Relaxed structures from a DFT study of O at the asymmetric 61.9° grain boundary (1 -5 5)/(-7 -1 1) (Σ17) in bcc Mo

They can include metastable forms and reference structures, such as a clean host or a free molecule. Learned potentials proposed many of the starting structures, and made any amorphous part.

A form of the boundary (Mo274O16), relaxed in r2SCAN:
290
Lattice="8.9117 0 -0.0103 2.2279 15.9106 0.0014 4.2061 -2.4603 31.351" pbc="T T T"
Mo 3.342 7.955 0
Mo 7.762 7.963 0.005
Mo 5.569 9.518 0.228
Mo 10.025 9.518 0.228
Mo 3.339 11.072 0.472
Mo 7.795 11.072 0.472
Mo 5.565 12.631 0.693
Mo 10.021 12.631 0.693
Mo 3.336 14.183 0.897
Mo 7.792 14.183 0.897
Mo 5.566 15.745 1.101
Mo 10.022 15.745 1.101
Mo 1.112 1.404 1.31
Mo 5.568 1.404 1.31
Mo 3.343 2.971 1.52
Mo 7.799 2.971 1.52
Mo 1.116 4.528 1.734
Mo 5.572 4.528 1.734
Mo 3.347 6.082 1.973
Mo 7.803 6.082 1.973
Mo 5.579 7.65 2.211
Mo 10.034 7.65 2.211
Mo 3.347 9.224 2.424
Mo 7.803 9.224 2.424
Mo 5.565 10.772 2.676
Mo 10.021 10.772 2.676
Mo 3.332 12.322 2.912
Mo 7.788 12.322 2.912
Mo 5.558 13.871 3.123
Mo 10.014 13.871 3.123
Mo 3.33 15.444 3.303
Mo 7.786 15.444 3.303
Mo 3.339 1.103 3.493
Mo 7.795 1.103 3.493
Mo 1.122 2.659 3.723
Mo 5.578 2.659 3.723
Mo 3.357 4.212 3.968
Mo 7.813 4.212 3.968
Mo 5.592 5.769 4.175
Mo 10.047 5.769 4.175
Mo 3.368 7.318 4.388
Mo 7.824 7.318 4.388
Mo 5.595 8.92 4.62
Mo 10.05 8.92 4.62
Mo 3.349 10.479 4.897
Mo 7.805 10.478 4.898
Mo 5.564 12.02 5.179
Mo 10.02 12.02 5.179
Mo 3.327 13.551 5.389
Mo 7.783 13.551 5.389
Mo 5.552 15.106 5.468
Mo 10.007 15.106 5.467
Mo 1.102 0.773 5.631
Mo 5.557 0.773 5.631
Mo 3.336 2.427 5.923
Mo 7.792 2.427 5.923
Mo 5.607 3.903 6.242
Mo 10.063 3.903 6.242
Mo 3.427 5.521 6.351
Mo 7.883 5.521 6.351
Mo 5.678 7.037 6.595
Mo 10.134 7.037 6.595
Mo 3.409 8.534 6.686
Mo 7.865 8.534 6.687
Mo 5.604 10.138 7.161
Mo 10.06 10.138 7.161
Mo 3.302 11.724 7.464
Mo 7.758 11.724 7.464
Mo 3.304 0.498 7.685
Mo 7.759 0.498 7.684
O 5.051 5.337 7.656
O 9.507 5.337 7.656
Mo 5.539 13.333 7.706
Mo 9.994 13.333 7.706
Mo 3.318 14.905 7.709
Mo 7.773 14.905 7.709
O 2.779 6.886 7.895
O 7.234 6.887 7.895
Mo 5.486 1.858 8.07
Mo 9.942 1.858 8.071
O 4.929 8.352 8.108
O 9.385 8.351 8.109
Mo 3.27 9.348 9.15
Mo 7.726 9.348 9.15
Mo 3.182 2.643 9.263
Mo 7.639 2.643 9.263
O 3.109 4.743 9.31
O 7.565 4.743 9.31
Mo 5.488 11.374 9.495
Mo 9.944 11.374 9.495
Mo 5.339 4.63 9.562
Mo 9.795 4.63 9.562
Mo 7.705 13.445 9.814
Mo 12.161 13.445 9.814
Mo 3.073 6.743 10.03
Mo 7.528 6.743 10.029
Mo 3.2 -0.226 10.204
Mo 7.656 -0.225 10.204
Mo 5.441 8.862 10.493
Mo 9.897 8.862 10.493
Mo 5.417 2.131 10.745
Mo 9.873 2.131 10.745
Mo 3.222 11.089 10.961
Mo 7.678 11.089 10.961
Mo 3.185 4.268 11.318
Mo 7.641 4.268 11.318
Mo 5.445 13.269 11.332
Mo 9.901 13.269 11.332
Mo 5.412 6.406 11.548
Mo 9.868 6.406 11.548
Mo 5.433 -0.459 11.716
Mo 9.889 -0.459 11.716
Mo 3.198 8.563 12.061
Mo 7.654 8.563 12.061
Mo 3.193 1.712 12.234
Mo 7.649 1.712 12.234
Mo 5.444 10.774 12.498
Mo 9.9 10.774 12.498
Mo 5.414 3.913 12.747
Mo 9.87 3.913 12.747
Mo 7.667 12.98 12.925
Mo 12.123 12.98 12.925
Mo 3.193 6.118 13.168
Mo 7.649 6.118 13.168
Mo 3.206 -0.76 13.344
Mo 7.662 -0.76 13.344
Mo 5.422 8.296 13.576
Mo 9.878 8.296 13.576
Mo 5.429 1.404 13.788
Mo 9.884 1.404 13.788
Mo 7.657 10.484 14.012
Mo 12.113 10.484 14.012
Mo 3.2 3.587 14.286
Mo 7.656 3.587 14.286
Mo 5.43 12.671 14.452
Mo 9.886 12.671 14.452
Mo 5.427 5.796 14.69
Mo 9.883 5.796 14.69
Mo 5.428 -1.065 14.866
Mo 9.883 -1.065 14.866
Mo 7.659 7.985 15.132
Mo 12.115 7.985 15.132
Mo 3.196 1.099 15.338
Mo 7.652 1.099 15.338
Mo 5.433 10.172 15.562
Mo 9.889 10.172 15.562
Mo 5.421 3.286 15.794
Mo 9.877 3.286 15.794
Mo 7.658 12.359 16.018
Mo 12.114 12.359 16.018
Mo 3.195 5.473 16.224
Mo 7.651 5.473 16.224
Mo 5.426 14.523 16.49
Mo 9.882 14.523 16.49
Mo 5.427 7.662 16.667
Mo 9.883 7.662 16.667
Mo 5.423 0.788 16.905
Mo 9.879 0.788 16.905
Mo 7.654 9.871 17.07
Mo 12.11 9.871 17.07
Mo 3.197 2.975 17.345
Mo 7.653 2.975 17.344
Mo 5.425 12.054 17.568
Mo 9.881 12.054 17.568
Mo 5.431 5.162 17.781
Mo 9.887 5.162 17.781
Mo 7.648 14.218 18.013
Mo 12.104 14.218 18.013
Mo 7.661 7.34 18.189
Mo 12.117 7.34 18.189
Mo 3.187 0.478 18.431
Mo 7.643 0.478 18.431
Mo 5.439 9.545 18.609
Mo 9.895 9.545 18.609
Mo 5.41 2.684 18.859
Mo 9.865 2.684 18.859
Mo 7.66 11.746 19.123
Mo 12.116 11.746 19.123
Mo 7.656 4.895 19.295
Mo 12.112 4.895 19.295
Mo 5.421 13.917 19.641
Mo 9.877 13.917 19.641
Mo 5.442 7.052 19.808
Mo 9.898 7.052 19.808
Mo 5.409 0.189 20.024
Mo 9.865 0.189 20.024
Mo 7.668 9.19 20.039
Mo 12.124 9.19 20.039
Mo 7.632 2.369 20.396
Mo 12.088 2.369 20.396
Mo 5.437 11.327 20.612
Mo 9.892 11.327 20.612
Mo 5.412 4.596 20.863
Mo 9.868 4.596 20.863
Mo 7.653 13.683 21.152
Mo 12.109 13.684 21.152
Mo 7.781 6.715 21.327
Mo 12.237 6.715 21.327
Mo 3.149 0.013 21.542
Mo 7.604 0.013 21.542
Mo 5.515 8.828 21.795
Mo 9.971 8.828 21.795
Mo 5.366 2.084 21.861
Mo 9.822 2.084 21.861
O 7.745 8.715 22.047
O 12.2 8.715 22.047
Mo 7.671 10.815 22.094
Mo 12.127 10.815 22.094
Mo 7.584 4.11 22.206
Mo 12.039 4.11 22.206
O 5.924 5.107 23.248
O 10.38 5.107 23.248
Mo 5.368 11.6 23.286
Mo 9.824 11.6 23.286
O 8.075 6.571 23.461
O 12.531 6.572 23.461
Mo 7.536 -1.447 23.648
Mo 11.992 -1.447 23.648
Mo 5.315 0.125 23.651
Mo 9.771 0.125 23.651
O 5.803 8.121 23.701
O 10.259 8.121 23.701
Mo 7.55 12.96 23.672
Mo 12.006 12.96 23.672
Mo 7.552 1.734 23.892
Mo 12.008 1.734 23.892
Mo 5.249 3.32 24.196
Mo 9.705 3.32 24.196
Mo 7.444 4.924 24.67
Mo 11.9 4.924 24.67
Mo 5.176 6.421 24.761
Mo 9.631 6.422 24.761
Mo 7.427 7.937 25.005
Mo 11.883 7.937 25.005
Mo 5.247 9.555 25.115
Mo 9.702 9.555 25.115
Mo 7.518 11.031 25.434
Mo 11.974 11.031 25.434
Mo 9.752 12.685 25.726
Mo 14.208 12.685 25.726
Mo 5.302 -1.648 25.889
Mo 9.758 -1.648 25.889
Mo 7.527 -0.092 25.967
Mo 11.983 -0.093 25.967
Mo 5.29 1.438 26.177
Mo 9.746 1.438 26.177
Mo 7.505 2.98 26.459
Mo 11.96 2.98 26.459
Mo 5.259 4.539 26.736
Mo 9.715 4.539 26.736
Mo 7.486 6.14 26.969
Mo 11.942 6.14 26.969
Mo 5.262 7.689 27.182
Mo 9.718 7.689 27.182
Mo 7.497 9.246 27.389
Mo 11.953 9.246 27.388
Mo 9.732 10.799 27.634
Mo 14.188 10.799 27.634
Mo 7.515 12.355 27.864
Mo 11.971 12.356 27.864
Mo 7.523 -1.986 28.053
Mo 11.979 -1.986 28.053
Mo 5.296 -0.413 28.233
Mo 9.752 -0.413 28.233
Mo 7.521 1.136 28.444
Mo 11.977 1.136 28.444
Mo 5.288 2.686 28.68
Mo 9.744 2.686 28.68
Mo 7.507 4.234 28.933
Mo 11.962 4.234 28.933
Mo 5.275 5.808 29.146
Mo 9.731 5.808 29.146
Mo 7.506 7.376 29.383
Mo 11.962 7.376 29.383
Mo 9.738 8.93 29.622
Mo 14.194 8.93 29.622
Mo 7.511 10.487 29.837
Mo 11.967 10.487 29.837
Mo 9.741 12.054 30.046
Mo 14.197 12.054 30.046
Mo 5.288 -2.287 30.255
Mo 9.744 -2.287 30.255
Mo 7.518 -0.725 30.46
Mo 11.974 -0.725 30.46
Mo 5.289 0.827 30.664
Mo 9.744 0.827 30.664
Mo 7.515 2.387 30.885
Mo 11.97 2.387 30.885
Mo 5.285 3.94 31.128
Mo 9.741 3.94 31.128

A form of the boundary (Mo272O16), relaxed in r2SCAN:
288
Lattice="8.9117 0 0.0063 2.2279 15.9106 -0.0076 4.3647 -2.5487 31.0933" pbc="T T T"
Mo 7.791 7.956 0.001
Mo 5.56 9.513 0.233
Mo 10.015 9.511 0.234
Mo 3.325 11.069 0.473
Mo 7.784 11.068 0.47
Mo 5.554 12.626 0.691
Mo 10.013 12.624 0.694
Mo 3.334 14.182 0.905
Mo 7.788 14.181 0.905
Mo 5.565 15.743 1.094
Mo 10.026 15.743 1.101
Mo 1.12 1.4 1.297
Mo 5.572 1.401 1.296
Mo 3.354 2.97 1.507
Mo 7.816 2.969 1.505
Mo 1.125 4.528 1.735
Mo 5.589 4.534 1.728
Mo 3.353 6.096 1.984
Mo 7.813 6.086 1.985
Mo 5.562 7.65 2.225
Mo 10.03 7.657 2.208
Mo 3.327 9.215 2.436
Mo 7.784 9.207 2.434
Mo 5.554 10.769 2.679
Mo 10.007 10.774 2.681
Mo 3.325 12.331 2.913
Mo 7.782 12.326 2.912
Mo 5.552 13.878 3.126
Mo 10.012 13.88 3.123
Mo 3.328 15.444 3.308
Mo 7.788 15.439 3.297
Mo 3.328 1.091 3.481
Mo 7.792 1.096 3.49
Mo 1.108 2.662 3.705
Mo 5.602 2.672 3.683
Mo 3.363 4.227 3.921
Mo 7.805 4.218 3.946
Mo 5.583 5.781 4.214
Mo 10.054 5.781 4.22
Mo 3.33 7.309 4.424
Mo 7.797 7.319 4.394
Mo 5.54 8.89 4.632
Mo 10.005 8.893 4.632
Mo 3.322 10.469 4.879
Mo 7.773 10.465 4.874
Mo 5.551 12.013 5.174
Mo 10.005 12.018 5.178
Mo 3.313 13.578 5.393
Mo 7.771 13.558 5.385
Mo 5.542 15.103 5.482
Mo 10.007 15.12 5.479
Mo 5.541 0.772 5.64
Mo 1.039 0.803 5.721
Mo 3.426 2.363 5.758
Mo 7.711 2.405 5.923
Mo 10.06 3.873 6.102
Mo 5.491 3.931 6.2
Mo 7.925 5.442 6.407
Mo 3.326 5.435 6.457
Mo 7.767 8.551 6.647
Mo 3.333 8.561 6.667
Mo 5.554 6.985 6.756
Mo 9.976 7.129 6.767
Mo 5.534 10.165 7.055
Mo 9.998 10.192 7.054
O 1.932 2.119 7.156
O 8.497 3.663 7.413
Mo 3.346 11.731 7.438
Mo 7.79 11.721 7.441
O 6.34 5.207 7.623
Mo 3.19 0.531 7.709
Mo 7.757 0.506 7.708
Mo 5.541 13.373 7.704
Mo 9.999 13.355 7.704
Mo 7.752 14.911 7.722
Mo 3.268 14.912 7.763
O 2.137 4.511 7.881
Mo 5.469 1.864 8.057
O 4.211 6.087 8.219
O 8.87 6.076 8.23
O 6.616 7.734 8.56
O 11.041 7.742 8.592
Mo 3.122 2.931 8.877
Mo 3.398 9.369 9.011
Mo 7.858 9.37 8.999
Mo 7.834 2.643 9.083
Mo 5.408 4.606 9.363
Mo 5.593 11.318 9.407
Mo 10.053 11.316 9.411
Mo 9.871 4.758 9.541
Mo 7.788 13.387 9.772
Mo 12.242 13.382 9.783
Mo 7.793 6.659 9.928
Mo 3.316 6.645 9.955
Mo 3.38 -0.32 10.067
Mo 7.761 -0.324 10.108
Mo 5.572 8.749 10.328
Mo 10.019 8.762 10.339
Mo 9.965 2.016 10.499
Mo 5.486 2.091 10.583
Mo 3.347 11.016 10.9
Mo 7.799 11.017 10.894
Mo 3.252 4.224 11.081
Mo 7.695 4.215 11.054
Mo 5.561 13.191 11.263
Mo 10.007 13.183 11.265
Mo 5.518 6.348 11.492
Mo 9.983 6.362 11.541
Mo 5.542 -0.515 11.612
Mo 9.995 -0.531 11.576
Mo 3.327 8.519 11.947
Mo 7.782 8.513 11.939
Mo 3.271 1.662 12.025
Mo 7.763 1.663 12.057
Mo 5.55 10.705 12.42
Mo 10.001 10.709 12.424
Mo 5.511 3.864 12.536
Mo 9.965 3.852 12.542
Mo 7.775 12.914 12.84
Mo 12.235 12.914 12.845
Mo 3.303 6.055 13.035
Mo 7.747 6.058 13.021
Mo 3.308 -0.814 13.21
Mo 7.761 -0.816 13.209
Mo 5.542 8.242 13.448
Mo 9.995 8.248 13.464
Mo 5.522 1.356 13.61
Mo 9.982 1.352 13.6
Mo 7.774 10.415 13.932
Mo 12.232 10.418 13.934
Mo 3.287 3.536 14.083
Mo 7.747 3.535 14.08
Mo 5.545 12.603 14.363
Mo 10 12.605 14.362
Mo 5.527 5.734 14.555
Mo 9.982 5.737 14.566
Mo 5.536 -1.121 14.743
Mo 9.994 -1.121 14.733
Mo 7.766 7.924 15.015
Mo 12.225 7.926 15.013
Mo 3.298 1.054 15.151
Mo 7.757 1.054 15.159
Mo 5.547 10.111 15.487
Mo 10.001 10.106 15.485
Mo 5.525 3.238 15.604
Mo 9.979 3.233 15.602
Mo 7.769 12.29 15.93
Mo 12.228 12.29 15.937
Mo 3.301 5.418 16.075
Mo 7.76 5.42 16.074
Mo 9.991 14.465 16.345
Mo 5.532 14.465 16.356
Mo 5.545 7.607 16.523
Mo 10 7.61 16.534
Mo 5.527 0.739 16.726
Mo 9.981 0.741 16.725
Mo 7.78 9.809 17.008
Mo 12.239 9.808 17.006
Mo 3.294 2.925 17.154
Mo 7.753 2.929 17.157
Mo 5.544 11.992 17.489
Mo 10.005 11.988 17.479
Mo 5.531 5.096 17.625
Mo 9.985 5.102 17.641
Mo 7.766 14.16 17.879
Mo 12.218 14.158 17.878
Mo 7.779 7.286 18.067
Mo 12.224 7.289 18.054
Mo 3.291 0.429 18.244
Mo 7.751 0.43 18.248
Mo 5.561 9.492 18.547
Mo 10.015 9.479 18.552
Mo 5.526 2.634 18.665
Mo 9.976 2.639 18.668
Mo 7.763 11.681 19.031
Mo 7.745 4.83 19.149
Mo 12.199 4.825 19.142
Mo 12.256 11.682 19.063
Mo 5.543 6.982 19.548
Mo 5.531 13.875 19.513
Mo 9.984 13.859 19.477
Mo 10.008 6.996 19.596
Mo 5.519 0.161 19.824
Mo 9.965 0.153 19.825
Mo 7.831 9.129 20.034
Mo 12.274 9.12 20.007
Mo 7.727 2.327 20.195
Mo 12.18 2.328 20.189
Mo 10.04 11.253 20.505
Mo 5.561 11.328 20.589
Mo 5.508 4.582 20.75
Mo 9.955 4.595 20.761
Mo 7.766 13.668 20.981
Mo 12.146 13.664 21.022
Mo 12.21 6.699 21.133
Mo 7.733 6.685 21.161
Mo 3.284 -0.039 21.306
Mo 7.738 -0.044 21.317
Mo 5.655 8.585 21.547
Mo 5.474 2.028 21.678
Mo 9.934 2.025 21.681
Mo 10.119 8.737 21.725
Mo 7.692 10.701 22.006
Mo 7.668 3.974 22.09
Mo 12.129 3.975 22.078
Mo 12.404 10.412 22.211
O 4.485 5.602 22.496
O 8.91 5.61 22.529
O 6.656 7.268 22.859
O 11.316 7.257 22.87
Mo 10.057 11.48 23.032
O 13.389 8.833 23.207
Mo 3.347 -1.568 23.319
Mo 7.774 -1.567 23.367
Mo 5.527 -0.011 23.385
Mo 9.985 -0.029 23.384
Mo 7.769 12.838 23.381
Mo 12.336 12.813 23.38
O 9.187 8.137 23.466
Mo 7.736 1.622 23.647
Mo 12.181 1.613 23.65
O 7.029 9.681 23.676
O 13.594 11.224 23.933
Mo 5.528 3.151 24.035
Mo 9.993 3.179 24.034
Mo 5.551 6.214 24.321
Mo 9.972 6.359 24.333
Mo 7.759 4.793 24.441
Mo 12.193 4.783 24.422
Mo 12.201 7.908 24.632
Mo 7.602 7.902 24.682
Mo 10.035 9.413 24.888
Mo 5.466 9.471 24.987
Mo 7.816 10.939 25.166
Mo 12.1 10.981 25.331
Mo 14.488 12.541 25.367
Mo 9.985 12.572 25.448
Mo 5.519 -1.776 25.61
Mo 9.984 -1.759 25.607
Mo 7.755 -0.214 25.704
Mo 12.213 -0.234 25.696
Mo 5.521 1.326 25.91
Mo 9.975 1.331 25.914
Mo 7.753 2.879 26.215
Mo 12.204 2.875 26.21
Mo 5.521 4.45 26.457
Mo 9.987 4.454 26.456
Mo 7.73 6.025 26.695
Mo 12.196 6.035 26.665
Mo 5.473 7.563 26.869
Mo 9.943 7.563 26.875
Mo 7.721 9.126 27.142
Mo 12.164 9.117 27.168
Mo 9.925 10.671 27.405
Mo 14.418 10.682 27.384
Mo 7.734 12.248 27.598
Mo 12.198 12.253 27.608
Mo 7.738 -2.095 27.792
Mo 12.199 -2.1 27.781
Mo 5.514 -0.536 27.965
Mo 9.975 -0.534 27.963
Mo 7.745 1.018 28.177
Mo 12.201 1.013 28.176
Mo 5.519 2.57 28.408
Mo 9.972 2.574 28.41
Mo 7.743 4.137 28.655
Mo 12.2 4.129 28.652
Mo 5.496 5.687 28.881
Mo 9.964 5.694 28.864
Mo 12.173 7.248 29.105
Mo 7.713 7.258 29.103
Mo 9.938 8.81 29.36
Mo 14.401 8.815 29.353
Mo 7.711 10.375 29.584
Mo 12.173 10.374 29.581
Mo 9.954 11.943 29.793
Mo 14.407 11.944 29.792
Mo 5.501 -2.399 29.988
Mo 9.962 -2.399 29.995
Mo 7.738 -0.837 30.184
Mo 12.192 -0.838 30.183
Mo 5.513 0.72 30.395
Mo 9.972 0.718 30.397
Mo 7.742 2.275 30.619
Mo 12.201 2.274 30.615
Mo 5.511 3.833 30.855
Mo 9.967 3.831 30.855
Mo 7.736 5.388 31.087

A form of the boundary (Mo274O16), relaxed in r2SCAN:
290
Lattice="8.9117 0 -0.0045 2.2279 15.9106 -0.008 4.2991 -2.3977 31.3374" pbc="T T T"
Mo 7.782 7.941 0
Mo 3.341 7.956 0.001
Mo 5.57 9.516 0.228
Mo 10.026 9.517 0.226
Mo 3.342 11.07 0.475
Mo 7.795 11.069 0.477
Mo 5.569 12.628 0.692
Mo 10.022 12.628 0.697
Mo 3.337 14.182 0.896
Mo 7.796 14.182 0.895
Mo 5.568 15.743 1.1
Mo 10.024 15.746 1.098
Mo 1.113 1.406 1.309
Mo 5.568 1.405 1.306
Mo 3.341 2.973 1.516
Mo 7.799 2.975 1.517
Mo 1.112 4.532 1.729
Mo 5.57 4.529 1.733
Mo 3.349 6.084 1.98
Mo 7.796 6.084 1.977
Mo 5.574 7.651 2.218
Mo 10.029 7.651 2.217
Mo 3.345 9.221 2.428
Mo 7.805 9.222 2.426
Mo 5.563 10.769 2.683
Mo 10.028 10.767 2.678
Mo 3.341 12.321 2.914
Mo 7.789 12.318 2.915
Mo 5.564 13.875 3.116
Mo 10.018 13.869 3.122
Mo 3.334 15.445 3.299
Mo 7.792 15.444 3.299
Mo 3.342 1.105 3.487
Mo 7.796 1.102 3.487
Mo 1.123 2.658 3.714
Mo 5.579 2.66 3.716
Mo 3.353 4.211 3.956
Mo 7.806 4.215 3.965
Mo 5.585 5.781 4.198
Mo 10.038 5.768 4.164
Mo 3.362 7.321 4.403
Mo 7.803 7.324 4.399
Mo 5.582 8.918 4.629
Mo 10.058 8.914 4.639
Mo 3.337 10.463 4.907
Mo 7.82 10.475 4.883
Mo 5.565 12.011 5.184
Mo 10.028 12.017 5.176
Mo 3.335 13.553 5.385
Mo 7.788 13.551 5.386
Mo 5.56 15.102 5.459
Mo 10.016 15.107 5.46
Mo 1.106 0.778 5.623
Mo 5.564 0.771 5.625
Mo 3.345 2.425 5.912
Mo 7.798 2.422 5.914
Mo 5.602 3.882 6.236
Mo 10.054 3.905 6.227
Mo 3.422 5.493 6.327
Mo 7.867 5.514 6.354
Mo 10.095 7.023 6.562
Mo 5.642 7.079 6.659
Mo 7.806 8.542 6.713
Mo 3.441 8.529 6.769
Mo 5.601 10.192 7.073
Mo 10.047 10.131 7.176
Mo 3.314 11.729 7.457
Mo 7.775 11.731 7.456
O 5.069 5.318 7.625
O 9.498 5.33 7.64
Mo 3.31 0.509 7.669
Mo 7.775 0.5 7.675
Mo 10.004 13.338 7.696
Mo 5.551 13.363 7.728
Mo 3.325 14.913 7.699
Mo 7.784 14.914 7.699
O 2.722 6.785 7.807
O 7.239 6.844 7.895
Mo 5.515 1.855 8.077
Mo 9.963 1.871 8.065
O 9.374 8.342 8.098
O 4.652 7.926 8.721
Mo 3.294 9.466 9.114
Mo 7.749 9.378 9.151
Mo 3.226 2.64 9.258
Mo 7.684 2.654 9.253
O 3.183 4.734 9.288
O 7.623 4.743 9.318
Mo 5.521 11.362 9.466
Mo 9.957 11.408 9.495
Mo 5.386 4.65 9.567
Mo 9.867 4.687 9.565
Mo 7.74 13.468 9.815
Mo 12.195 13.467 9.814
Mo 3.246 6.769 9.902
Mo 7.591 6.743 10.022
Mo 3.258 -0.199 10.198
Mo 7.705 -0.196 10.203
Mo 9.965 8.85 10.446
Mo 5.511 8.852 10.468
Mo 5.469 2.154 10.742
Mo 9.933 2.158 10.74
Mo 3.274 11.129 10.974
Mo 7.717 11.103 10.961
Mo 3.243 4.301 11.304
Mo 7.705 4.271 11.321
Mo 5.497 13.289 11.315
Mo 9.945 13.295 11.33
Mo 9.91 6.422 11.548
Mo 5.508 6.402 11.579
Mo 5.485 -0.437 11.713
Mo 9.942 -0.438 11.706
Mo 3.261 8.577 12.019
Mo 7.71 8.587 12.056
Mo 3.251 1.733 12.229
Mo 7.707 1.731 12.23
Mo 5.498 10.8 12.502
Mo 9.956 10.786 12.485
Mo 5.478 3.93 12.744
Mo 9.932 3.934 12.74
Mo 7.718 12.999 12.915
Mo 12.17 13.001 12.916
Mo 3.249 6.141 13.138
Mo 7.721 6.14 13.163
Mo 3.258 -0.74 13.334
Mo 7.715 -0.741 13.337
Mo 5.487 8.32 13.561
Mo 9.944 8.319 13.552
Mo 5.484 1.423 13.784
Mo 9.94 1.425 13.783
Mo 7.716 10.505 14.002
Mo 12.171 10.503 14.008
Mo 3.256 3.609 14.276
Mo 7.713 3.609 14.285
Mo 5.484 12.691 14.437
Mo 9.942 12.692 14.441
Mo 5.482 5.816 14.689
Mo 9.945 5.815 14.684
Mo 5.483 -1.045 14.859
Mo 9.941 -1.044 14.858
Mo 7.717 8.003 15.123
Mo 12.169 8.006 15.117
Mo 3.253 1.122 15.332
Mo 7.71 1.12 15.331
Mo 9.945 10.19 15.549
Mo 5.486 10.189 15.555
Mo 5.478 3.309 15.79
Mo 9.937 3.31 15.784
Mo 7.713 12.379 16.007
Mo 12.17 12.378 16.006
Mo 3.254 5.494 16.221
Mo 7.706 5.496 16.215
Mo 5.482 14.543 16.481
Mo 9.94 14.544 16.48
Mo 9.941 7.684 16.649
Mo 5.478 7.684 16.654
Mo 5.481 0.807 16.897
Mo 9.939 0.809 16.901
Mo 7.71 9.89 17.054
Mo 12.167 9.89 17.063
Mo 3.252 2.996 17.331
Mo 7.707 2.995 17.337
Mo 5.483 12.074 17.556
Mo 9.939 12.076 17.555
Mo 5.479 5.18 17.786
Mo 9.936 5.179 17.778
Mo 7.708 14.24 18.001
Mo 12.165 14.24 18.004
Mo 7.703 7.36 18.175
Mo 12.174 7.358 18.2
Mo 3.253 0.498 18.422
Mo 7.705 0.5 18.424
Mo 5.491 9.566 18.599
Mo 9.945 9.569 18.594
Mo 9.925 2.7 18.837
Mo 5.467 2.713 18.854
Mo 7.716 11.768 19.109
Mo 12.172 11.766 19.109
Mo 7.713 4.913 19.283
Mo 12.162 4.922 19.319
Mo 5.481 13.938 19.632
Mo 9.938 13.936 19.626
Mo 5.513 7.077 19.791
Mo 9.915 7.098 19.76
Mo 5.478 0.204 20.008
Mo 9.926 0.21 20.024
Mo 7.718 9.228 20.018
Mo 12.18 9.198 20.034
Mo 7.706 2.396 20.377
Mo 12.149 2.371 20.365
Mo 5.49 11.341 20.598
Mo 9.954 11.345 20.597
Mo 5.458 4.65 20.892
Mo 9.912 4.647 20.871
Mo 7.718 13.696 21.136
Mo 12.165 13.698 21.14
Mo 7.832 6.756 21.316
Mo 12.177 6.73 21.437
Mo 3.229 0.033 21.524
Mo 7.683 0.031 21.523
Mo 5.466 2.092 21.843
Mo 5.556 8.813 21.773
Mo 10.037 8.849 21.772
Mo 9.902 2.137 21.873
O 7.8 8.756 22.021
O 12.24 8.766 22.051
Mo 7.739 10.846 22.085
Mo 12.197 10.859 22.081
Mo 12.129 4.034 22.225
Mo 7.674 4.121 22.188
O 10.771 5.573 22.618
O 6.049 5.158 23.241
Mo 5.46 11.628 23.274
Mo 9.908 11.644 23.262
O 8.184 6.656 23.444
O 12.701 6.715 23.531
Mo 7.639 -1.414 23.639
Mo 12.098 -1.414 23.64
Mo 9.872 0.137 23.61
Mo 5.419 0.162 23.642
O 5.925 8.17 23.699
O 10.355 8.182 23.713
Mo 7.648 13 23.663
Mo 12.113 12.99 23.67
Mo 7.648 1.768 23.883
Mo 12.109 1.77 23.881
Mo 5.376 3.368 24.162
Mo 9.822 3.308 24.265
Mo 7.617 4.958 24.626
Mo 11.982 4.97 24.569
Mo 9.781 6.42 24.68
Mo 5.328 6.476 24.776
Mo 7.556 7.985 24.984
Mo 12.001 8.007 25.011
Mo 5.369 9.594 25.111
Mo 9.821 9.617 25.102
Mo 7.625 11.077 25.424
Mo 12.078 11.074 25.427
Mo 9.859 12.728 25.713
Mo 14.317 12.722 25.715
Mo 5.407 -1.607 25.878
Mo 9.863 -1.602 25.88
Mo 7.635 -0.052 25.952
Mo 12.088 -0.054 25.954
Mo 5.395 1.482 26.162
Mo 9.858 1.488 26.154
Mo 12.086 3.037 26.431
Mo 7.603 3.025 26.456
Mo 5.365 4.585 26.699
Mo 9.841 4.582 26.71
Mo 7.62 6.176 26.939
Mo 12.061 6.178 26.935
Mo 9.838 7.719 27.14
Mo 5.385 7.731 27.174
Mo 7.617 9.284 27.373
Mo 12.07 9.288 27.383
Mo 9.844 10.839 27.622
Mo 14.3 10.841 27.624
Mo 7.627 12.398 27.852
Mo 12.081 12.395 27.852
Mo 7.631 -1.944 28.04
Mo 12.089 -1.945 28.04
Mo 5.405 -0.369 28.217
Mo 9.859 -0.376 28.222
Mo 7.634 1.181 28.424
Mo 12.082 1.179 28.424
Mo 5.395 2.732 28.661
Mo 9.86 2.73 28.655
Mo 7.618 4.278 28.913
Mo 12.078 4.278 28.911
Mo 5.394 5.849 29.122
Mo 9.849 5.848 29.121
Mo 7.627 7.415 29.361
Mo 12.074 7.415 29.359
Mo 9.853 8.97 29.606
Mo 14.311 8.967 29.61
Mo 7.624 10.525 29.822
Mo 12.082 10.527 29.823
Mo 9.855 12.094 30.033
Mo 14.31 12.094 30.03
Mo 5.4 -2.247 30.24
Mo 9.855 -2.243 30.239
Mo 7.627 -0.682 30.444
Mo 12.086 -0.683 30.443
Mo 5.401 0.872 30.641
Mo 9.854 0.872 30.647
Mo 7.628 2.43 30.861
Mo 12.081 2.43 30.864
Mo 5.397 3.982 31.112
Mo 9.853 3.983 31.11
